Relaxed structures from a DFT study of these cases:
- solid W(C11H14)(CO)3 (C11H14 has SMILES CC1Cc2ccccc2C1C); molecular crystal, 4 formula units per primitive cell, hypothetical packing copied from the Cr analogue
- gaseous W(C11H14)(CO)3 (C11H14 has SMILES CC1Cc2ccccc2C1C); 4 formula units per primitive cell, hypothetical packing copied from the Cr analogue

They can include metastable forms, forms that only their symmetry keeps from distorting, and reference structures, such as a clean host or a free molecule. Many lattices were held, and may come from another functional.

The crystal (W(C11H14)(CO)3), relaxed in rev-vdW-DF2 with the lattice free:
{"group": "P2_12_12_1", "cell": {"a": 7.422, "b": 9.882, "c": 18.038}, "sites": [["C", "4a", 0.0037, 0.0213, 0.0099], ["C", "4a", 0.0091, 0.9958, 0.399], ["C", "4a", 0.022, 0.2539, 0.2832], ["C", "4a", 0.0444, 0.3586, 0.0923], ["C", "4a", 0.0939, 0.7382, 0.1468], ["C", "4a", 0.105, 0.3366, 0.6856], ["C", "4a", 0.1183, 0.5894, 0.13], ["C", "4a", 0.1551, 0.5908, 0.6427], ["C", "4a", 0.1833, 0.0838, 0.7015], ["C", "4a", 0.1852, 0.3918, 0.9331], ["C", "4a", 0.2071, 0.4537, 0.6529], ["C", "4a", 0.208, 0.2119, 0.6557], ["C", "4a", 0.2187, 0.314, 0.1148], ["C", "4a", 0.2202, 0.6561, 0.9696], ["H", "4a", 0.0195, 0.6246, 0.6568], ["H", "4a", 0.0273, 0.7912, 0.1006], ["H", "4a", 0.0386, 0.8358, 0.8293], ["H", "4a", 0.0408, 0.0524, 0.7014], ["H", "4a", 0.0422, 0.7057, 0.2653], ["H", "4a", 0.0435, 0.3616, 0.27], ["H", "4a", 0.0492, 0.7864, 0.4325], ["H", "4a", 0.1143, 0.3419, 0.7468], ["H", "4a", 0.1417, 0.0294, 0.4174], ["H", "4a", 0.1551, 0.2068, 0.2912], ["H", "4a", 0.1571, 0.1923, 0.5991], ["H", "4a", 0.2254, 0.0987, 0.7597], ["H", "4a", 0.2373, 0.0005, 0.1785], ["H", "4a", 0.2418, 0.7912, 0.6068], ["O", "4a", 0.1419, 0.3315, 0.8793], ["O", "4a", 0.1563, 0.0301, 0.0276], ["O", "4a", 0.1948, 0.7601, 0.9393], ["W", "4a", 0.247, 0.5135, 0.524]]}

A free molecule (14 C, 14 H, 3 O and 1 W atoms), relaxed in rev-vdW-DF2:
32
pbc="F F F"
H -0.653 2.037 3.431
H -2.207 1.807 2.6
H -1.141 3.161 2.145
H -2.926 2.3 0.301
H -2.888 1.272 -1.149
H -3.028 0.527 0.458
H 0.323 -0.546 2.531
H -1.425 -0.596 2.208
H 0.603 1.532 1.36
H -0.591 2.129 -0.572
H 0.588 -3.702 -1.454
H 0.035 -2.089 -3.295
H 0.48 -2.963 0.943
H -0.704 0.251 -2.764
O 3.73 -1.078 1.365
O 2.51 2.204 -1.292
O 3.868 -1.684 -3.018
C 2.982 -0.966 0.468
C 2.237 1.067 -1.185
C 3.059 -1.339 -2.243
C -1.157 2.104 2.454
C -2.553 1.348 -0.104
C -0.447 -0.287 1.789
C -0.455 1.22 1.432
C -1.021 1.274 -0.021
C 0.256 -2.694 -1.208
C -0.059 -1.771 -2.257
C 0.198 -2.274 0.145
C -0.475 -0.45 -1.959
C -0.24 -0.952 0.455
C -0.548 -0.043 -0.592
W 1.646 -0.799 -0.972

A free molecule (14 C, 14 H, 3 O and 1 W atoms), relaxed in rev-vdW-DF2:
32
pbc="F F F"
H -0.894 3.41 1.969
H 0.858 3.369 1.673
H 0.17 2.529 3.085
H 2.518 1.784 0.391
H 2.559 1.665 2.17
H 3.15 0.318 1.171
H -1.449 2.074 -0.548
H 0.251 2.579 -0.681
H -1.087 0.979 1.557
H 0.874 -0.181 2.122
H 0.009 -1.678 -3.641
H 1.395 -3.03 -2.045
H -0.895 0.563 -2.966
H 1.829 -2.179 0.278
O -3.756 -0.092 -0.192
O -1.383 -3.027 2.07
O -2.649 -4 -2.057
C -2.78 -0.713 -0.389
C -1.3 -2.522 1.014
C -2.078 -3.115 -1.541
C 0.002 2.772 2.024
C 2.379 1.1 1.244
C -0.415 1.773 -0.317
C -0.19 1.511 1.193
C 0.976 0.475 1.24
C 0.228 -1.28 -2.65
C 1.021 -2.052 -1.742
C -0.284 -0.014 -2.272
C 1.261 -1.572 -0.43
C -0.017 0.47 -0.956
C 0.764 -0.291 -0.045
W -1.068 -1.626 -0.727

A free molecule (14 C, 14 H, 3 O and 1 W atoms), relaxed in rev-vdW-DF2:
32
pbc="F F F"
H 2.631 2.327 2.025
H 0.986 2.92 2.334
H 1.859 3.428 0.866
H -1.446 2.136 1.724
H -0.838 3.545 0.815
H -2.161 2.558 0.153
H 1.721 -0.431 1.93
H 0.357 0.464 2.637
H 1.872 1.053 0.046
H 0.02 2.052 -0.997
H -1.947 -3.509 0.181
H -2.953 -2.003 -1.552
H -0.111 -2.657 1.67
H -2.233 0.397 -1.742
O 2.751 -3.224 -0.619
O 1.808 0.366 -2.979
O -0.321 -3.463 -3.789
C 1.773 -2.638 -0.894
C 1.19 -0.421 -2.366
C -0.128 -2.784 -2.854
C 1.674 2.58 1.544
C -1.217 2.517 0.716
C 0.819 0.149 1.681
C 1.123 1.378 0.789
C -0.198 1.62 -0.005
C -1.627 -2.47 0.114
C -2.195 -1.609 -0.874
C -0.585 -1.986 0.951
C -1.791 -0.252 -0.985
C -0.184 -0.623 0.866
C -0.759 0.221 -0.124
W 0.111 -1.643 -1.261
